Relaxed structures from a DFT study of interstitial H at the coincidence interface of Al3Sc(111) with O-terminated α-quartz SiO2(0001)

They can include metastable forms and reference structures, such as a clean host or a free molecule. Learned potentials proposed many of the starting structures, and made any amorphous part.

A periodic cell (Al60HO48Sc20Si20), relaxed in r2SCAN with the first 24 atoms held:
149
Lattice="8.6688 5.0049 0 -8.6688 5.0049 0 -0.9895 0.6145 26.0755" pbc="T T T"
Si -1.861 3.516 21.544
Si -6.321 6.066 21.567
Si 2.376 6.011 21.687
Si -1.43 8.113 21.749
O 2.099 2.583 21.96
O -2.145 4.993 22.058
O 1.904 7.372 22.425
O -1.345 9.436 22.685
O -1.459 2.54 22.798
O 2.559 5.065 23.048
O -6.461 5.19 22.994
O -0.917 7.055 22.97
Al 2.22 3.282 23.623
Al -2.137 5.674 23.707
Al 2.312 8.431 23.849
Sc 6.624 5.895 24.072
Al -0.446 3.307 24.202
Sc 0.767 5.935 24.161
Al -0.732 8.459 24.285
Al -3.807 3.241 24.42
Al 3.835 5.717 24.376
Sc -4.898 5.806 24.434
Al -7.719 5.936 24.428
Al -3.647 8.241 24.405
Sc -1.106 3.575 0.401
Al 3.292 6.008 0.427
Sc 1.784 8.466 0.444
Al 0.312 1.042 0.509
Al 1.804 3.572 0.503
Al 0.329 6.022 0.494
Al -1.144 8.552 0.479
Al -3.998 3.516 0.629
Sc 4.637 3.478 0.64
Al -5.44 5.983 0.59
Al -2.567 6.05 0.623
Al 6.146 6.005 0.575
Al -1.127 1.839 2.868
Sc 1.753 1.833 2.878
Al -5.489 4.314 2.899
Al -2.565 4.309 2.9
Al 0.298 4.331 2.863
Al 3.175 4.34 2.893
Al 6.091 4.335 2.925
Al -4.023 6.815 2.929
Sc -1.126 6.849 2.881
Al 1.751 6.827 2.873
Sc 4.634 6.815 2.91
Al 0.311 9.345 2.873
Al 0.273 2.646 5.246
Al 3.159 2.636 5.245
Al 0.299 7.649 5.239
Al -2.6 2.644 5.261
Al -6.945 5.138 5.25
Sc -4.051 5.132 5.254
Al -1.16 5.141 5.254
Sc 1.726 5.146 5.254
Al 4.616 5.151 5.263
Sc 7.508 5.15 5.251
Al -2.598 7.635 5.251
Al 3.176 7.638 5.273
Al 0.225 0.917 7.637
Sc -1.193 3.437 7.635
Sc 4.564 3.43 7.571
Al -4.074 3.459 7.637
Al 1.688 3.482 7.629
Al -5.523 5.936 7.585
Al -2.656 5.925 7.616
Al 0.259 5.939 7.619
Al 3.154 5.947 7.636
Al 6.018 5.947 7.619
Al -1.181 8.443 7.572
Sc 1.707 8.431 7.648
Al 6.039 4.248 9.822
Sc 1.7 1.825 9.891
Sc -1.189 6.761 9.917
Al -5.531 4.286 9.975
Al 3.133 4.28 10.043
Al -4.059 6.769 9.973
Sc 4.534 6.795 10.047
Al 0.236 9.283 10.032
Al -1.228 1.708 10.124
Al -2.586 4.234 10.103
Al 0.229 4.279 10.081
Al 1.648 6.707 10.239
H 4.298 6.24 11.938
Al -7.011 5.379 12.125
Al -2.474 7.78 12.149
Al 5.673 5.317 12.219
Al 2.308 3.018 12.392
Sc -4.155 4.956 12.439
Al 2.566 7.939 12.461
Al -0.04 6.826 12.559
Sc -0.678 2.078 12.959
O 0.803 3.49 13.312
O -3.318 6.636 13.334
O -8.379 5.364 13.468
O -4.633 3.128 13.558
O 6.092 6.411 13.686
O 1.143 7.906 13.724
O 3.329 3.221 13.824
O -0.44 5.709 13.855
Si 0.273 4.465 14.508
Si 4.816 7.051 14.498
Si -4.279 7.257 14.497
Si 0.501 9.173 14.566
O 3.797 5.893 14.998
O -4.95 5.903 15.132
O -0.81 3.377 15.154
O -0.882 8.642 15.178
O 1.382 4.879 15.585
O -3.395 7.96 15.64
O -7.289 4.844 15.742
O -3.28 2.822 15.79
Si 2.722 5.554 16.174
Si -5.963 5.561 16.345
Si -2.018 8.434 16.306
Si -1.876 3.302 16.407
O 2.344 6.975 16.861
O -2.054 4.785 16.983
O 6.359 4.856 16.999
O -6.239 6.937 17.154
O -5.331 4.455 17.328
O 3.28 4.489 17.262
O -1.519 7.342 17.388
O -1.379 2.246 17.529
Si 2.863 8.048 17.956
Si 2.828 3.184 18.122
Si 7.027 5.768 18.15
Si -1.659 5.894 18.091
O -0.253 10.075 18.566
O -0.24 5.472 18.716
O 4.16 7.427 18.664
O 1.516 3.539 18.982
O 1.681 8.309 19.018
O -4.614 7.807 19.105
O -2.81 5.917 19.218
O 6.038 5.811 19.435
Si 0.572 9.264 19.694
Si 0.444 4.444 19.766
Si 4.849 6.779 19.96
Si -3.783 6.841 20.118
O -0.669 3.49 20.431
O -0.395 8.269 20.524
O -7.402 5.398 20.587
O 3.724 5.982 20.812
O -3.208 2.921 20.879
O 1.15 5.382 20.876
O -4.829 5.902 20.93
O -2.875 7.745 21.127

A periodic cell (Al60HO48Sc20Si20), relaxed in r2SCAN with the first 24 atoms held:
149
Lattice="8.6688 5.0049 0 -8.6688 5.0049 0 -0.9895 0.6145 26.0755" pbc="T T T"
Si -1.861 3.516 21.544
Si -6.321 6.066 21.567
Si 2.376 6.011 21.687
Si -1.43 8.113 21.749
O 2.099 2.583 21.96
O -2.145 4.993 22.058
O 1.904 7.372 22.425
O -1.345 9.436 22.685
O -1.459 2.54 22.798
O 2.559 5.065 23.048
O -6.461 5.19 22.994
O -0.917 7.055 22.97
Al 2.22 3.282 23.623
Al -2.137 5.674 23.707
Al 2.312 8.431 23.849
Sc 6.624 5.895 24.072
Al -0.446 3.307 24.202
Sc 0.767 5.935 24.161
Al -0.732 8.459 24.285
Al -3.807 3.241 24.42
Al 3.835 5.717 24.376
Sc -4.898 5.806 24.434
Al -7.719 5.936 24.428
Al -3.647 8.241 24.405
Sc -1.069 3.607 0.389
Al 3.328 6.038 0.424
Sc 1.825 8.495 0.442
Al 0.352 1.075 0.508
Al 1.847 3.602 0.495
Al 0.373 6.051 0.497
Al -1.104 8.581 0.476
Al -3.954 3.555 0.639
Al -5.406 6.024 0.579
Al 6.188 6.032 0.571
Al -2.526 6.081 0.615
Sc 4.686 3.514 0.652
Al -1.054 1.895 2.855
Sc 1.83 1.889 2.877
Al -5.416 4.37 2.899
Al -2.494 4.365 2.893
Al 0.371 4.386 2.857
Al 3.246 4.394 2.897
Al 6.162 4.389 2.929
Al -3.951 6.871 2.935
Sc -1.057 6.906 2.876
Al 1.823 6.881 2.868
Sc 4.706 6.865 2.906
Al 0.386 9.399 2.866
Al -2.495 2.721 5.239
Al 0.388 2.725 5.23
Al -6.84 5.218 5.24
Al -1.057 5.227 5.237
Sc 7.613 5.229 5.24
Al 0.396 7.73 5.23
Al 3.276 2.722 5.254
Sc -3.947 5.205 5.259
Sc 1.83 5.232 5.255
Al 4.719 5.22 5.276
Al -2.503 7.718 5.264
Al 3.278 7.714 5.267
Al 0.36 1.024 7.6
Al -3.947 3.54 7.634
Sc -1.048 3.554 7.569
Al 1.822 3.58 7.604
Al -5.389 6.034 7.584
Al -2.535 6.024 7.62
Al 0.379 6.053 7.612
Al 6.155 6.051 7.608
Al -1.054 8.544 7.573
Sc 1.838 8.537 7.623
Sc 4.697 3.547 7.652
Al 3.274 6.05 7.661
Sc 1.839 1.937 9.862
Al 6.294 4.425 9.892
Sc -1.068 6.864 9.929
Al -1.042 1.872 9.958
Al -2.426 4.317 10.009
Al -5.403 4.388 9.995
Al 0.391 4.406 10.037
Al -3.947 6.793 9.977
Sc 4.716 6.894 9.999
Al 0.384 9.383 9.965
Al 3.27 4.416 10.208
Al 1.784 6.825 10.221
Al -7.133 5.496 12.1
Al -2.555 7.606 12.141
Al 5.176 4.96 12.229
Al 2.201 3.05 12.439
Sc -3.874 4.699 12.481
Al 2.411 8.092 12.472
Al -0.087 6.81 12.644
Sc -1.066 2.19 12.834
H -2.294 3.7 13.038
O 0.632 3.461 13.258
O -3.399 6.501 13.349
O -8.56 5.469 13.387
O -4.795 2.992 13.525
O 5.776 6.166 13.504
O 0.995 8.002 13.707
O 3.194 3.088 13.897
O -0.444 5.725 13.966
Si 4.662 6.916 14.449
Si 0.173 4.382 14.527
Si -4.368 7.132 14.505
Si 0.329 9.295 14.501
O 3.635 5.795 14.998
O -1.043 8.731 15.116
O -0.872 3.291 15.195
O -5.016 5.785 15.151
O 1.296 4.71 15.628
O -3.474 7.866 15.622
O -3.326 2.65 15.708
O -7.443 4.917 15.692
Si 2.613 5.428 16.203
Si -6.068 5.484 16.337
Si -2.095 8.343 16.28
Si -1.967 3.174 16.398
O 2.236 6.825 16.938
O -2.188 4.628 17.037
O 6.265 4.683 17.112
O -5.46 4.308 17.246
O -6.264 6.829 17.214
O -1.518 7.183 17.247
O 3.249 4.383 17.259
O -1.463 2.108 17.503
Si 2.809 7.932 17.966
Si 2.81 3.098 18.143
Si -1.691 5.789 18.051
Si 6.985 5.653 18.176
O 4.152 7.36 18.644
O -0.262 10.005 18.563
O -0.257 5.385 18.663
O 1.513 3.476 19.013
O -4.616 7.764 19.117
O 1.691 8.249 19.081
O -2.793 5.908 19.222
O 6.04 5.762 19.49
Si 0.583 9.236 19.707
Si 0.448 4.419 19.758
Si 4.855 6.761 19.962
Si -3.771 6.816 20.129
O -0.657 3.481 20.453
O -0.389 8.252 20.538
O -7.396 5.392 20.578
O -3.2 2.93 20.849
O 1.163 5.391 20.841
O 3.737 5.986 20.841
O -4.82 5.886 20.952
O -2.874 7.736 21.133

A periodic cell (Al60HO48Sc20Si20), relaxed in r2SCAN with the first 24 atoms held:
149
Lattice="8.6688 5.0049 0 -8.6688 5.0049 0 -0.9895 0.6145 26.0755" pbc="T T T"
Si -1.861 3.516 21.544
Si -6.321 6.066 21.567
Si 2.376 6.011 21.687
Si -1.43 8.113 21.749
O 2.099 2.583 21.96
O -2.145 4.993 22.058
O 1.904 7.372 22.425
O -1.345 9.436 22.685
O -1.459 2.54 22.798
O 2.559 5.065 23.048
O -6.461 5.19 22.994
O -0.917 7.055 22.97
Al 2.22 3.282 23.623
Al -2.137 5.674 23.707
Al 2.312 8.431 23.849
Sc 6.624 5.895 24.072
Al -0.446 3.307 24.202
Sc 0.767 5.935 24.161
Al -0.732 8.459 24.285
Al -3.807 3.241 24.42
Al 3.835 5.717 24.376
Sc -4.898 5.806 24.434
Al -7.719 5.936 24.428
Al -3.647 8.241 24.405
Sc -1.095 3.591 0.395
Al 3.302 6.023 0.424
Sc 1.796 8.481 0.444
Al 0.324 1.058 0.507
Al 1.816 3.587 0.498
Al 0.341 6.037 0.493
Al -1.133 8.566 0.477
Al -3.986 3.533 0.63
Sc 4.651 3.495 0.642
Al -5.432 6.003 0.585
Al 6.158 6.018 0.572
Al -2.556 6.065 0.621
Al -1.108 1.866 2.863
Sc 1.774 1.862 2.878
Al -5.466 4.342 2.895
Al -2.547 4.337 2.896
Al 0.319 4.36 2.858
Al 3.195 4.367 2.892
Al 6.11 4.362 2.925
Al -4.003 6.845 2.932
Sc 4.653 6.84 2.904
Sc -1.108 6.876 2.878
Al 1.771 6.854 2.867
Al 0.33 9.373 2.868
Al 0.304 2.687 5.245
Al 3.193 2.68 5.249
Al -6.917 5.179 5.243
Al -1.133 5.18 5.246
Sc 1.753 5.186 5.249
Al 0.324 7.689 5.23
Al -2.576 2.681 5.252
Sc -4.024 5.173 5.255
Al 4.644 5.186 5.263
Sc 7.536 5.189 5.251
Al -2.576 7.677 5.254
Al 3.208 7.672 5.267
Al 0.264 0.981 7.621
Al -4.043 3.503 7.625
Sc -1.162 3.504 7.619
Al 1.726 3.533 7.627
Sc 4.601 3.49 7.604
Al -5.494 5.99 7.582
Al -2.623 5.98 7.616
Al 0.294 5.994 7.612
Al 3.19 5.998 7.626
Al 6.059 6.002 7.614
Al -1.144 8.498 7.572
Sc 1.744 8.482 7.619
Al 6.122 4.318 9.85
Sc 1.737 1.87 9.895
Sc -1.152 6.83 9.914
Al -1.172 1.804 10.035
Al -5.511 4.322 9.953
Al -4.045 6.809 9.976
Sc 4.583 6.846 9.988
Al 0.28 9.342 9.984
Al -2.547 4.289 10.115
Al 0.28 4.341 10.068
Al 3.18 4.336 10.12
Al 1.693 6.76 10.171
Al -7.024 5.344 12.096
Al -2.47 7.6 12.122
Al 5.31 5.397 12.173
Al 2.298 2.964 12.418
Sc -4.191 4.917 12.441
Al 2.579 7.89 12.443
Al 0.005 6.76 12.524
Sc -0.756 2.012 12.891
H 5.856 4.003 13.017
O 0.777 3.361 13.343
O -8.45 5.296 13.398
O -3.312 6.564 13.365
O -4.672 3.13 13.599
O 5.98 6.376 13.631
O 1.133 7.862 13.699
O 3.348 3.186 13.826
O -0.406 5.632 13.803
Si 0.254 4.383 14.502
Si 4.763 7.03 14.519
Si -4.28 7.209 14.513
Si 0.47 9.133 14.52
O 3.743 5.87 15.012
O -4.973 5.866 15.135
O -0.906 8.59 15.144
O -0.866 3.346 15.151
O 1.348 4.808 15.593
O -7.332 4.838 15.688
O -3.403 7.912 15.659
O -3.303 2.76 15.816
Si 2.677 5.502 16.186
Si -6.006 5.521 16.329
Si -2.016 8.394 16.301
Si -1.904 3.269 16.42
O 2.289 6.909 16.897
O -2.087 4.751 16.997
O 6.374 4.82 16.991
O -6.267 6.885 17.163
O -5.383 4.394 17.291
O 3.265 4.435 17.253
O -1.505 7.305 17.38
O -1.385 2.219 17.536
Si 2.838 8 17.96
Si 2.819 3.135 18.122
Si 7.027 5.737 18.149
Si -1.656 5.862 18.093
O -0.248 10.053 18.564
O -0.23 5.432 18.696
O 4.154 7.399 18.653
O 1.522 3.502 18.998
O 1.684 8.286 19.044
O -4.609 7.767 19.089
O -2.792 5.899 19.234
O 6.032 5.783 19.429
Si 0.577 9.254 19.701
Si 0.453 4.425 19.767
Si 4.852 6.766 19.954
Si -3.775 6.825 20.122
O -0.662 3.484 20.441
O -0.395 8.263 20.527
O -7.4 5.396 20.584
O 3.73 5.981 20.82
O -3.197 2.916 20.858
O 1.158 5.382 20.863
O -4.826 5.894 20.938
O -2.875 7.744 21.124

A periodic cell (Al60HO48Sc20Si20), relaxed in r2SCAN with the first 24 atoms held:
149
Lattice="8.6688 5.0049 0 -8.6688 5.0049 0 -0.9895 0.6145 26.0755" pbc="T T T"
Si -1.861 3.516 21.544
Si -6.321 6.066 21.567
Si 2.376 6.011 21.687
Si -1.43 8.113 21.749
O 2.099 2.583 21.96
O -2.145 4.993 22.058
O 1.904 7.372 22.425
O -1.345 9.436 22.685
O -1.459 2.54 22.798
O 2.559 5.065 23.048
O -6.461 5.19 22.994
O -0.917 7.055 22.97
Al 2.22 3.282 23.623
Al -2.137 5.674 23.707
Al 2.312 8.431 23.849
Sc 6.624 5.895 24.072
Al -0.446 3.307 24.202
Sc 0.767 5.935 24.161
Al -0.732 8.459 24.285
Al -3.807 3.241 24.42
Al 3.835 5.717 24.376
Sc -4.898 5.806 24.434
Al -7.719 5.936 24.428
Al -3.647 8.241 24.405
Sc -1.08 3.608 0.391
Al 3.315 6.039 0.425
Sc 1.812 8.497 0.444
Al 0.339 1.075 0.509
Al 1.834 3.604 0.497
Al 0.358 6.052 0.496
Al -1.117 8.581 0.477
Al -3.969 3.552 0.635
Al -5.418 6.023 0.582
Al 6.174 6.034 0.573
Al -2.542 6.081 0.62
Sc 4.67 3.514 0.652
Al -1.08 1.898 2.861
Sc 1.804 1.892 2.878
Al -5.437 4.372 2.897
Al -2.52 4.366 2.898
Al 0.346 4.388 2.861
Al 3.22 4.396 2.897
Al 6.138 4.392 2.931
Al -3.976 6.873 2.938
Sc -1.082 6.907 2.879
Al 1.799 6.883 2.868
Sc 4.681 6.867 2.907
Al 0.359 9.402 2.866
Al -2.532 2.722 5.248
Al 0.348 2.729 5.242
Al -6.876 5.221 5.233
Al -1.093 5.224 5.243
Sc 7.58 5.232 5.246
Al 0.357 7.73 5.229
Al 3.237 2.725 5.26
Sc -3.982 5.211 5.265
Sc 1.79 5.232 5.258
Al 4.684 5.224 5.278
Al -2.54 7.721 5.267
Al 3.25 7.711 5.266
Al 0.317 1.04 7.609
Al -3.991 3.55 7.633
Sc -1.102 3.563 7.607
Al 1.778 3.585 7.629
Al -5.454 6.043 7.573
Al -2.566 6.03 7.625
Al 0.334 6.056 7.632
Al 3.237 6.054 7.639
Al 6.11 6.061 7.608
Al -1.096 8.55 7.579
Sc 1.793 8.539 7.595
Sc 4.655 3.55 7.654
Sc 1.793 1.923 9.896
Al -5.482 4.355 9.943
Al 6.252 4.471 9.89
Al -4.016 6.742 9.921
Al 0.34 9.401 9.946
Al -1.093 1.891 9.986
Sc -1.14 6.893 9.962
Sc 4.653 6.914 9.983
Al -2.47 4.317 10.128
Al 0.345 4.42 10.073
Al 1.739 6.827 10.129
Al 3.208 4.412 10.196
H -1.197 7.356 11.952
Al -7.015 5.364 12.087
Al -2.927 7.775 12.052
Al 5.107 5.218 12.184
Sc -4.156 4.922 12.434
Al 2.588 7.929 12.425
Al 2.261 2.964 12.488
Al 0.238 6.605 12.507
Sc -0.886 1.921 12.851
O 0.668 3.278 13.333
O -8.475 5.265 13.359
O -3.359 6.605 13.376
O -4.663 3.111 13.579
O 5.86 6.247 13.599
O -0.441 5.59 13.749
O 1.12 7.836 13.689
O 3.194 3.086 13.993
Si 0.162 4.322 14.481
Si 4.694 6.966 14.507
Si 0.442 9.112 14.492
Si -4.328 7.161 14.576
O 3.612 5.85 14.971
O -0.987 3.325 15.123
O -0.944 8.581 15.109
O -4.923 5.771 15.188
O 1.239 4.762 15.588
O -7.346 4.813 15.653
O -3.428 7.888 15.686
O -3.362 2.648 15.828
Si 2.585 5.441 16.168
Si -6.017 5.449 16.334
Si -2.022 8.351 16.294
Si -1.977 3.21 16.424
O 2.222 6.829 16.932
O -2.162 4.683 17.024
O 6.374 4.757 17.022
O 3.213 4.365 17.199
O -6.273 6.808 17.18
O -5.425 4.302 17.287
O -1.486 7.232 17.328
O -1.402 2.171 17.522
Si 2.81 7.918 17.975
Si 2.807 3.082 18.11
Si -1.668 5.811 18.08
Si 7.032 5.694 18.158
O 4.14 7.323 18.647
O -0.23 10.026 18.56
O -0.238 5.373 18.668
O 1.523 3.459 19.002
O -4.604 7.755 19.071
O 1.687 8.238 19.082
O -2.78 5.9 19.24
O 6.05 5.757 19.449
Si 0.588 9.234 19.709
Si 0.463 4.402 19.76
Si 4.863 6.741 19.959
Si -3.772 6.825 20.119
O -0.648 3.476 20.458
O -0.397 8.255 20.53
O -7.393 5.385 20.583
O -3.186 2.919 20.831
O 1.177 5.383 20.831
O -4.825 5.898 20.937
O 3.751 5.975 20.853
O -2.877 7.748 21.122

A periodic cell (Al60HO48Sc20Si20), relaxed in r2SCAN with the first 24 atoms held:
149
Lattice="8.6688 5.0049 0 -8.6688 5.0049 0 -0.9895 0.6145 26.0755" pbc="T T T"
Si -1.861 3.516 21.544
Si -6.321 6.066 21.567
Si 2.376 6.011 21.687
Si -1.43 8.113 21.749
O 2.099 2.583 21.96
O -2.145 4.993 22.058
O 1.904 7.372 22.425
O -1.345 9.436 22.685
O -1.459 2.54 22.798
O 2.559 5.065 23.048
O -6.461 5.19 22.994
O -0.917 7.055 22.97
Al 2.22 3.282 23.623
Al -2.137 5.674 23.707
Al 2.312 8.431 23.849
Sc 6.624 5.895 24.072
Al -0.446 3.307 24.202
Sc 0.767 5.935 24.161
Al -0.732 8.459 24.285
Al -3.807 3.241 24.42
Al 3.835 5.717 24.376
Sc -4.898 5.806 24.434
Al -7.719 5.936 24.428
Al -3.647 8.241 24.405
Sc -1.066 3.609 0.392
Al 3.33 6.042 0.426
Sc 1.829 8.5 0.439
Al 0.355 1.079 0.508
Al 1.851 3.605 0.493
Al 0.377 6.054 0.497
Al -1.101 8.583 0.475
Al -3.951 3.559 0.64
Al -5.403 6.029 0.579
Al 6.192 6.036 0.572
Al -2.523 6.084 0.616
Sc 4.69 3.517 0.652
Al -1.049 1.906 2.859
Sc 1.834 1.901 2.877
Al -5.406 4.382 2.896
Al -2.489 4.374 2.899
Al 0.375 4.394 2.858
Al 3.252 4.402 2.893
Al 6.169 4.396 2.929
Al -3.944 6.879 2.938
Sc -1.052 6.912 2.876
Al 1.83 6.888 2.861
Sc 4.713 6.872 2.908
Al 0.389 9.41 2.861
Al 0.39 2.741 5.245
Al -6.832 5.238 5.225
Al -1.05 5.234 5.243
Sc 1.838 5.239 5.245
Sc 7.622 5.245 5.24
Al 0.398 7.74 5.218
Al -2.482 2.736 5.251
Al 3.282 2.735 5.259
Sc -3.937 5.22 5.266
Al 4.731 5.225 5.272
Al -2.496 7.73 5.266
Al 3.295 7.723 5.256
Sc 1.848 8.577 7.548
Al 0.368 1.057 7.603
Al -3.929 3.563 7.642
Sc -1.051 3.587 7.622
Al 1.829 3.599 7.628
Al -5.378 6.06 7.589
Al -2.519 6.05 7.631
Al 0.395 6.074 7.601
Al 3.285 6.075 7.639
Al 6.169 6.07 7.616
Al -1.042 8.57 7.569
Sc 4.708 3.568 7.657
Sc 1.863 1.912 9.899
Al -5.427 4.349 9.922
Al 6.322 4.425 9.901
Sc -1.035 6.87 9.94
Al 0.404 9.364 9.937
Al -1.019 1.878 9.961
Al -3.931 6.804 9.972
Al 1.829 6.892 9.958
Sc 4.752 6.897 10.002
Al 0.422 4.443 10.078
Al -2.41 4.317 10.223
Al 3.284 4.439 10.229
Al -7.095 5.371 12.097
Al 5.211 4.961 12.238
Al -2.51 7.57 12.167
Al 2.199 3.027 12.457
Sc -4.278 4.825 12.481
Al 2.337 7.827 12.524
H 1.725 6.16 12.636
Al -0.02 6.631 12.699
Sc -0.947 2.042 12.819
O 0.617 3.405 13.285
O -8.546 5.405 13.383
O -3.424 6.502 13.356
O -4.812 2.984 13.53
O 5.799 6.229 13.508
O 0.935 7.969 13.782
O 3.176 3.101 13.926
O -0.609 5.618 14.01
Si 0.128 4.327 14.545
Si 4.64 6.903 14.459
Si -4.386 7.134 14.517
Si 0.296 9.26 14.54
O 3.63 5.766 14.998
O -0.948 3.217 15.145
O -5.056 5.764 15.114
O -1.106 8.771 15.148
O 1.254 4.696 15.629
O -3.382 2.652 15.728
O -7.482 4.914 15.719
O -3.504 7.824 15.668
Si 2.588 5.404 16.192
Si -6.085 5.463 16.327
Si -2.127 8.324 16.315
Si -2 3.137 16.399
O 2.227 6.804 16.931
O -2.165 4.599 17.032
O -5.461 4.283 17.219
O 3.223 4.36 17.246
O 6.216 4.638 17.178
O -6.26 6.806 17.21
O -1.509 7.157 17.247
O -1.483 2.068 17.488
Si 2.807 7.913 17.955
Si 2.808 3.076 18.141
Si -1.682 5.765 18.052
Si 6.971 5.628 18.198
O 4.151 7.345 18.637
O -0.267 9.991 18.566
O -0.247 5.364 18.661
O 1.516 3.449 19.02
O -4.607 7.749 19.102
O 1.693 8.244 19.07
O -2.791 5.886 19.217
O 6.048 5.77 19.522
Si 0.588 9.228 19.707
Si 0.456 4.403 19.762
Si 4.853 6.767 19.968
Si -3.765 6.804 20.123
O -0.656 3.473 20.453
O -0.38 8.245 20.543
O -7.389 5.388 20.571
O -3.206 2.946 20.845
O 1.171 5.384 20.835
O 3.738 5.989 20.844
O -4.82 5.886 20.95
O -2.867 7.731 21.118

A periodic cell (Al60HO48Sc20Si20), relaxed in r2SCAN with the first 24 atoms held:
149
Lattice="8.6688 5.0049 0 -8.6688 5.0049 0 -0.9895 0.6145 26.0755" pbc="T T T"
Si -1.861 3.516 21.544
Si -6.321 6.066 21.567
Si 2.376 6.011 21.687
Si -1.43 8.113 21.749
O 2.099 2.583 21.96
O -2.145 4.993 22.058
O 1.904 7.372 22.425
O -1.345 9.436 22.685
O -1.459 2.54 22.798
O 2.559 5.065 23.048
O -6.461 5.19 22.994
O -0.917 7.055 22.97
Al 2.22 3.282 23.623
Al -2.137 5.674 23.707
Al 2.312 8.431 23.849
Sc 6.624 5.895 24.072
Al -0.446 3.307 24.202
Sc 0.767 5.935 24.161
Al -0.732 8.459 24.285
Al -3.807 3.241 24.42
Al 3.835 5.717 24.376
Sc -4.898 5.806 24.434
Al -7.719 5.936 24.428
Al -3.647 8.241 24.405
Sc -1.08 3.594 0.394
Al 3.315 6.026 0.426
Sc 1.812 8.484 0.443
Al 0.339 1.063 0.507
Al 1.833 3.588 0.495
Al 0.358 6.039 0.494
Al -1.117 8.568 0.477
Al -3.968 3.54 0.635
Sc 4.669 3.5 0.648
Al -5.417 6.008 0.584
Al 6.174 6.022 0.571
Al -2.541 6.067 0.619
Al -1.08 1.874 2.859
Sc 1.803 1.868 2.875
Al -5.437 4.35 2.898
Al -2.518 4.341 2.899
Al 0.348 4.366 2.858
Al 3.222 4.372 2.894
Al 6.14 4.367 2.926
Al -3.975 6.847 2.936
Sc 4.682 6.843 2.905
Sc -1.079 6.883 2.876
Al 1.802 6.861 2.868
Al 0.362 9.378 2.866
Al -2.531 2.687 5.248
Al 0.35 2.695 5.24
Al -6.875 5.192 5.238
Al -1.091 5.191 5.24
Sc 7.58 5.199 5.239
Al 0.361 7.699 5.228
Al 3.233 2.687 5.255
Sc -3.982 5.174 5.267
Sc 1.795 5.199 5.25
Al 4.687 5.191 5.272
Al -2.535 7.685 5.26
Al 3.248 7.679 5.265
Al 0.32 0.996 7.602
Al -3.986 3.499 7.639
Sc -1.104 3.515 7.606
Al 1.778 3.549 7.614
Sc 4.653 3.503 7.632
Al -5.444 6.004 7.583
Al -2.57 5.99 7.619
Al 0.337 6.012 7.606
Al 3.24 6.014 7.646
Al 6.115 6.009 7.612
Al -1.095 8.511 7.564
Sc 1.798 8.505 7.62
Sc 1.802 1.897 9.881
Al 6.221 4.371 9.87
Sc -1.112 6.826 9.91
Al -1.091 1.81 9.997
Al -5.512 4.313 9.995
Al -3.979 6.783 9.977
Sc 4.666 6.858 10.003
Al 0.321 9.324 9.954
Al -2.466 4.269 10.116
Al 0.344 4.361 10.05
Al 1.73 6.754 10.122
Al 3.238 4.375 10.17
Al -7.074 5.417 12.065
Al -2.528 7.655 12.147
Al 5.226 5.063 12.226
Al 2.242 3.024 12.424
Sc -4.136 4.887 12.402
Al 2.565 7.834 12.37
Al -0.037 6.816 12.539
Sc -0.867 2.032 12.852
H -5.88 5.223 13.223
O 0.677 3.422 13.276
O -8.456 5.362 13.368
O -3.346 6.531 13.364
O -4.684 3.051 13.507
O 5.89 6.249 13.559
O 1.151 7.96 13.626
O 3.188 3.018 13.916
O -0.407 5.721 13.859
Si 0.192 4.405 14.486
Si 4.71 6.952 14.463
Si -4.288 7.175 14.533
Si 0.505 9.21 14.496
O 3.649 5.833 14.962
O -0.952 3.361 15.09
O -0.837 8.655 15.169
O -4.783 5.862 15.354
O -3.37 8.047 15.52
O 1.289 4.749 15.608
O -7.251 4.903 15.627
O -3.34 2.681 15.758
Si 2.625 5.456 16.172
Si -2.003 8.408 16.259
Si -1.958 3.228 16.384
Si -5.958 5.513 16.392
O 2.257 6.861 16.903
O -2.151 4.688 17.008
O 6.367 4.788 17.026
O 3.254 4.398 17.223
O -6.287 6.85 17.242
O -5.421 4.34 17.344
O -1.553 7.245 17.286
O -1.395 2.186 17.487
Si 2.813 7.935 17.98
Si 2.807 3.134 18.141
Si -1.699 5.834 18.058
Si 7.041 5.721 18.15
O -0.225 10.042 18.552
O -0.271 5.432 18.68
O 4.14 7.33 18.651
O 1.512 3.534 19
O -4.62 7.801 19.12
O 1.669 8.224 19.076
O -2.819 5.916 19.213
O 6.067 5.787 19.448
Si 0.584 9.238 19.701
Si 0.435 4.449 19.76
Si 4.863 6.747 19.962
Si -3.782 6.835 20.126
O -0.661 3.492 20.443
O -0.408 8.267 20.523
O -7.388 5.382 20.579
O -3.197 2.92 20.849
O 1.153 5.406 20.85
O 3.746 5.968 20.844
O -4.824 5.896 20.942
O -2.876 7.74 21.133
